Relaxed structures: Imma BaPbO3(121) on Fm-3m NiO(100)

1 cell of BaPbO3(121) on 3 of NiO(100), with [1-11] along [01-1]; the film is strained by +2.7% and −3.0% in the plane and +0.3% along its normal. The learned potential PET-MAD placed the film on the substrate, for up to three pairs of terminations. DFT then relaxed up to 6 Å on each side of the interface, with the rest of the substrate held and the rest of the film rigid, and the same atoms of each slab alone.

The interface (16 Ba, 54 Ni, 102 O and 16 Pb atoms), relaxed in r2SCAN+rVV10:
188
Lattice="0 5.8625 0 -8.8091 0 0 0 0 56" pbc="T T F"
O -7.343 1.442 6.726
O -4.407 1.442 6.726
O -1.47 1.442 6.726
Ni -5.875 2.907 6.74
Ni -2.939 2.907 6.74
Ni -0.003 2.907 6.74
O -7.344 4.373 6.726
O -4.407 4.373 6.726
O -1.471 4.373 6.726
Ni -5.875 5.839 6.738
Ni -2.939 5.839 6.738
Ni -0.003 5.839 6.738
Ni -7.344 1.441 8.836
Ni -4.407 1.441 8.836
Ni -1.471 1.441 8.836
Ni -7.343 4.372 8.836
Ni -4.407 4.372 8.836
Ni -1.471 4.372 8.836
O -5.876 2.906 8.858
O -2.939 2.906 8.858
O -0.003 2.906 8.858
O -5.875 5.838 8.855
O -2.938 5.838 8.855
O -0.002 5.838 8.855
Ni -5.874 2.906 10.94
Ni -2.937 2.906 10.94
Ni -0.001 2.906 10.94
Ni -5.874 5.838 10.939
Ni -2.938 5.838 10.939
Ni -0.001 5.838 10.939
O -7.342 1.441 10.958
O -4.405 1.441 10.958
O -1.469 1.441 10.958
O -7.342 4.372 10.958
O -4.406 4.372 10.958
O -1.469 4.372 10.958
Ni -7.341 1.44 13.049
Ni -4.404 1.44 13.049
Ni -1.468 1.44 13.049
O -5.873 2.906 13.049
O -2.936 2.906 13.049
O 0 2.906 13.049
Ni -7.341 4.371 13.049
Ni -4.404 4.371 13.049
Ni -1.468 4.371 13.049
O -5.873 5.837 13.049
O -2.936 5.837 13.049
O 0 5.837 13.049
O -7.341 1.445 15.124
O -4.404 1.445 15.124
O -1.468 1.445 15.124
Ni -5.873 2.911 15.124
Ni -2.936 2.911 15.124
Ni 0 2.911 15.124
O -7.341 4.376 15.124
O -4.404 4.376 15.124
O -1.468 4.376 15.124
Ni -5.873 5.842 15.124
Ni -2.936 5.842 15.124
Ni 0 5.842 15.124
Ni -7.341 1.45 17.198
Ni -4.404 1.45 17.198
Ni -1.468 1.45 17.198
O -5.873 2.916 17.198
O -2.936 2.916 17.198
O 0 2.916 17.198
Ni -7.341 4.382 17.198
Ni -4.404 4.382 17.198
Ni -1.468 4.382 17.198
O -5.873 5.847 17.198
O -2.936 5.847 17.198
O 0 5.847 17.198
O -7.34 1.453 19.302
O -4.409 1.452 19.283
O -1.462 1.453 19.281
Ni -8.801 2.919 19.289
Ni -5.879 2.918 19.304
Ni -2.935 2.917 19.279
O -7.34 4.384 19.298
O -4.408 4.385 19.281
O -1.463 4.383 19.284
Ni -8.801 5.847 19.303
Ni -5.878 5.849 19.289
Ni -2.936 5.85 19.278
O -2.935 2.916 21.341
O -2.931 5.855 21.339
Ni -1.45 1.449 21.366
Ni -7.339 1.456 21.425
Ni -4.417 1.466 21.37
O -8.799 2.921 21.37
O -5.882 2.927 21.398
Ni -7.338 4.388 21.43
Ni -4.408 4.386 21.367
Ni -1.46 4.392 21.372
O -8.797 5.846 21.393
O -5.879 5.85 21.369
Ni -5.875 0.012 23.407
Ni -2.909 0.036 23.388
O -4.388 1.436 23.393
O -1.478 1.5 23.39
Ni -8.799 2.935 23.409
Ni -2.955 2.912 23.393
O -1.513 4.338 23.38
O -4.348 4.461 23.377
O -7.341 1.457 23.468
O -7.337 4.393 23.513
Ni -5.804 2.95 23.653
Ni -0.052 5.856 23.66
O -5.307 3.188 25.529
O -0.535 5.612 25.534
O -2.906 1.51 26.597
Ba -2.895 4.404 26.668
Pb -0.7 1.391 26.8
Pb -5.115 1.556 26.796
Ba -7.31 4.41 26.786
O -7.313 1.448 27.037
O -0.782 3.255 27.839
O -4.992 5.557 27.835
O -0.866 0.295 28.607
O -5.024 2.641 28.618
O -7.322 4.482 29.585
Ba -7.291 1.473 29.829
Pb -5.121 4.41 29.781
Pb -0.713 4.402 29.782
Ba -2.91 1.476 29.87
O -2.919 4.335 29.885
O -5.147 0.277 31.022
O -0.51 2.684 31.028
O -5.36 3.2 31.557
O -0.725 5.612 31.572
O -2.948 1.624 32.631
Pb -5.153 1.494 32.813
Pb -0.747 1.493 32.81
Ba -7.371 4.423 32.835
Ba -2.935 4.427 32.787
O -7.358 1.355 32.987
O -0.772 3.234 34.052
O -4.944 5.641 34.058
O -0.985 0.295 34.587
O -5.159 2.706 34.602
O -7.382 4.582 35.661
Ba -7.369 1.522 35.817
Pb -5.181 4.45 35.84
Pb -0.778 4.451 35.843
Ba -2.995 1.518 35.865
O -2.983 4.312 36.018
O -5.206 0.328 37.083
O -0.569 2.736 37.089
O -5.419 3.252 37.617
O -0.784 5.663 37.633
O -3.007 1.676 38.692
Ba -2.994 4.479 38.847
Pb -5.212 1.546 38.873
Pb -0.806 1.545 38.871
Ba -7.429 4.475 38.896
O -7.417 1.407 39.048
O -0.831 3.285 40.113
O -5.003 5.693 40.119
O -1.044 0.346 40.648
O -5.218 2.758 40.663
O -7.441 4.633 41.722
Ba -7.428 1.574 41.878
Ba -3.055 1.569 41.926
Pb -5.24 4.502 41.901
Pb -0.837 4.503 41.904
O -3.042 4.364 42.078
O -5.265 0.38 43.143
O -0.628 2.787 43.149
O -5.479 3.304 43.678
O -0.843 5.715 43.693
Pb -0.86 1.569 44.947
O -3.072 1.661 44.873
Ba -7.496 4.524 44.917
Ba -3.077 4.519 44.882
Pb -5.287 1.609 44.95
O -7.482 1.503 45.159
O -0.896 3.369 46.013
O -5.193 5.666 46.007
O -0.965 0.386 46.904
O -5.286 2.78 46.901
O -7.496 4.565 47.768
O -3.097 4.444 47.863
Pb -0.891 4.374 47.895
Pb -5.283 4.665 47.887
Ba -7.501 1.575 48.009
Ba -3.096 1.603 48.052
O -5.288 0.463 49.057
O -0.861 2.709 49.061

The strained slab of Imma BaPbO3(121) alone (16 Ba, 48 O and 16 Pb atoms), relaxed in r2SCAN+rVV10:
80
Lattice="0 5.8625 0 -8.8091 0 0 0 0 38.4" pbc="T T F"
O -5.118 3.286 7.501
O -0.688 5.537 7.502
Ba -2.895 4.404 8.517
Ba -7.301 4.416 8.557
Pb -0.703 1.33 8.665
O -2.896 1.508 8.712
Pb -5.096 1.628 8.66
O -7.301 1.459 8.8
O -0.716 3.206 9.687
O -5.043 5.617 9.688
O -0.774 0.322 10.547
O -5.074 2.633 10.546
O -7.314 4.481 11.432
Ba -7.29 1.474 11.63
Pb -5.124 4.428 11.607
Pb -0.699 4.389 11.608
Ba -2.904 1.476 11.665
O -2.912 4.343 11.708
O -5.143 0.279 12.865
O -0.506 2.686 12.871
O -5.356 3.203 13.4
O -0.72 5.614 13.415
O -2.944 1.627 14.474
Ba -2.931 4.43 14.63
Pb -5.149 1.496 14.656
Pb -0.743 1.496 14.653
Ba -7.366 4.426 14.678
O -7.353 1.358 14.831
O -0.768 3.236 15.895
O -4.94 5.644 15.902
O -0.981 0.297 16.43
O -5.154 2.709 16.445
O -7.378 4.584 17.505
Ba -7.365 1.525 17.66
Ba -2.991 1.52 17.709
Pb -5.177 4.453 17.684
Pb -0.774 4.453 17.686
O -2.978 4.315 17.861
O -5.202 0.331 18.926
O -0.565 2.738 18.932
O -5.415 3.254 19.461
O -0.779 5.666 19.476
O -3.003 1.679 20.535
Pb -5.208 1.548 20.716
Pb -0.802 1.547 20.714
Ba -7.425 4.477 20.739
Ba -2.99 4.482 20.691
O -7.412 1.409 20.891
O -0.827 3.288 21.956
O -4.999 5.695 21.962
O -1.04 0.349 22.491
O -5.213 2.761 22.506
O -7.437 4.636 23.565
Ba -7.424 1.576 23.721
Pb -5.236 4.504 23.744
Pb -0.833 4.505 23.747
Ba -3.05 1.572 23.769
O -3.037 4.366 23.922
O -5.261 0.383 24.986
O -0.624 2.79 24.993
O -5.474 3.306 25.521
O -0.838 5.718 25.537
O -3.068 1.663 26.717
Ba -3.073 4.521 26.725
Pb -5.282 1.611 26.794
Pb -0.855 1.571 26.791
Ba -7.492 4.527 26.76
O -7.477 1.505 27.002
O -0.892 3.372 27.856
O -5.189 5.668 27.85
O -0.96 0.388 28.747
O -5.282 2.783 28.744
O -7.492 4.568 29.611
O -3.093 4.446 29.706
Pb -0.887 4.377 29.739
Pb -5.279 4.668 29.73
Ba -7.497 1.578 29.852
Ba -3.091 1.605 29.895
O -5.283 0.466 30.9
O -0.856 2.712 30.904
